Relaxed structures: Im-3m Li(110) on Pa-3 PdAs2(110)

6 cells of Li(110) on 1 of PdAs2(110), with [1-1-1] along [001]; the film is strained by −0.1% and −0.1% in the plane and +0.2% along its normal. The learned potential PET-MAD placed the film on the substrate, for up to three pairs of terminations. DFT then relaxed up to 6 Å on each side of the interface, with the rest of the substrate held and the rest of the film rigid, and the same atoms of each slab alone.

The interface (24 As, 30 Li and 12 Pd atoms), relaxed in r2SCAN+rVV10:
66
Lattice="6.01 0 0 0 8.4995 0 0 0 35.84" pbc="T T F"
As 5.258 7.328 6.504
As 0.725 3.03 7.249
As 5.191 1.123 7.518
Pd 2.926 2.118 7.541
Pd 3.116 6.635 7.519
As 3.717 4.354 8.316
As 0.74 6.436 8.251
Pd 6.007 4.247 9.39
As 2.255 0.973 9.538
Pd 0.004 0.003 9.63
As 3.721 7.569 9.643
As 2.345 4.263 10.364
As 5.318 2.176 10.647
Pd 3.009 2.15 11.624
As 5.312 5.335 11.598
Pd 3 6.343 11.656
As 0.696 7.303 11.67
As 0.699 2.125 12.635
As 3.704 0 12.783
Pd 6.005 4.241 13.748
As 3.7 3.248 13.78
As 2.298 5.197 13.761
Pd 6 8.488 13.772
As 2.296 8.452 14.746
As 5.289 6.345 14.884
As 5.266 1.195 15.885
Pd 2.964 2.113 15.89
As 0.66 3.144 15.897
Pd 3.008 6.307 15.898
As 0.713 6.258 16.821
As 3.662 4.216 17.242
As 2.17 0.84 17.867
Pd 5.989 8.4 17.855
Pd 5.997 4.232 18.078
As 3.715 7.502 18.093
Li 4.098 2.191 18.725
Li 1.424 6.402 19.249
As 2.087 4.03 19.408
Li 0.718 1.997 19.515
Li 4.137 5.47 19.55
Li 2.549 0.083 20.188
Li 5.252 8.027 20.198
Li 0.131 4.203 21.252
Li 2.971 3.974 21.848
Li 4.678 1.368 22.285
Li 0.697 6.954 22.347
Li 1.595 1.301 22.426
Li 3.636 6.904 22.361
Li 0.695 2.718 24.639
Li 3.7 2.718 24.639
Li 1.697 5.551 24.639
Li 4.702 5.551 24.639
Li 2.699 8.384 24.639
Li 5.704 8.384 24.639
Li 1.697 1.303 27.058
Li 4.702 1.303 27.058
Li 2.698 4.136 27.058
Li 5.703 4.136 27.058
Li 0.695 6.97 27.058
Li 3.7 6.97 27.058
Li 0.698 2.726 29.423
Li 3.703 2.726 29.423
Li 1.7 5.559 29.423
Li 4.705 5.559 29.423
Li 2.702 8.392 29.423
Li 5.707 8.392 29.423

The slab of Pa-3 PdAs2(110) alone (24 As and 12 Pd atoms), relaxed in r2SCAN+rVV10:
36
Lattice="6.01 0 0 0 8.4995 0 0 0 25.6" pbc="T T F"
As 5.258 7.328 6.597
As 0.725 3.03 7.341
As 5.191 1.123 7.611
Pd 2.926 2.118 7.633
Pd 3.116 6.635 7.612
As 0.74 6.436 8.344
As 3.717 4.354 8.409
Pd 6.007 4.247 9.483
As 2.255 0.973 9.63
Pd 0.004 0.003 9.723
As 3.721 7.569 9.735
As 2.345 4.263 10.457
As 5.318 2.176 10.74
Pd 3.009 2.15 11.717
As 5.312 5.335 11.691
Pd 3 6.343 11.749
As 0.696 7.303 11.763
As 0.699 2.125 12.728
As 3.704 0 12.876
As 3.69 3.295 13.813
Pd 5.993 4.265 13.848
As 2.298 5.262 13.903
Pd 0.004 8.456 13.873
As 2.302 8.455 14.845
As 5.356 6.36 15.126
Pd 2.996 2.118 15.877
As 0.702 3.038 15.863
As 5.247 1.138 15.961
Pd 3.013 6.399 16.089
As 3.748 4.19 17.201
As 0.749 6.3 17.161
Pd 6.004 0.024 17.931
As 2.251 1.059 18.005
Pd 0.124 4.021 17.96
As 3.793 7.609 18.207
As 2.312 3.369 19.02

The strained slab of Im-3m Li(110) alone (30 Li atoms), relaxed in r2SCAN+rVV10:
30
Lattice="6.01 0 0 0 8.4995 0 0 0 23.04" pbc="T T F"
Li 0.717 2.74 6.739
Li 3.722 2.74 6.739
Li 1.719 5.573 6.739
Li 4.724 5.573 6.739
Li 2.72 8.406 6.739
Li 5.726 8.406 6.739
Li 1.717 1.318 9.103
Li 4.722 1.318 9.103
Li 2.719 4.151 9.103
Li 5.724 4.151 9.103
Li 0.716 6.984 9.103
Li 3.721 6.984 9.103
Li 0.715 2.731 11.517
Li 3.72 2.731 11.517
Li 1.716 5.564 11.517
Li 4.721 5.564 11.517
Li 2.718 8.397 11.517
Li 5.723 8.397 11.517
Li 1.716 1.316 13.936
Li 4.721 1.316 13.936
Li 2.718 4.149 13.936
Li 5.723 4.149 13.936
Li 0.715 6.983 13.936
Li 3.72 6.983 13.936
Li 0.718 2.739 16.301
Li 3.723 2.739 16.301
Li 1.719 5.572 16.301
Li 4.724 5.572 16.301
Li 2.721 8.405 16.301
Li 5.726 8.405 16.301
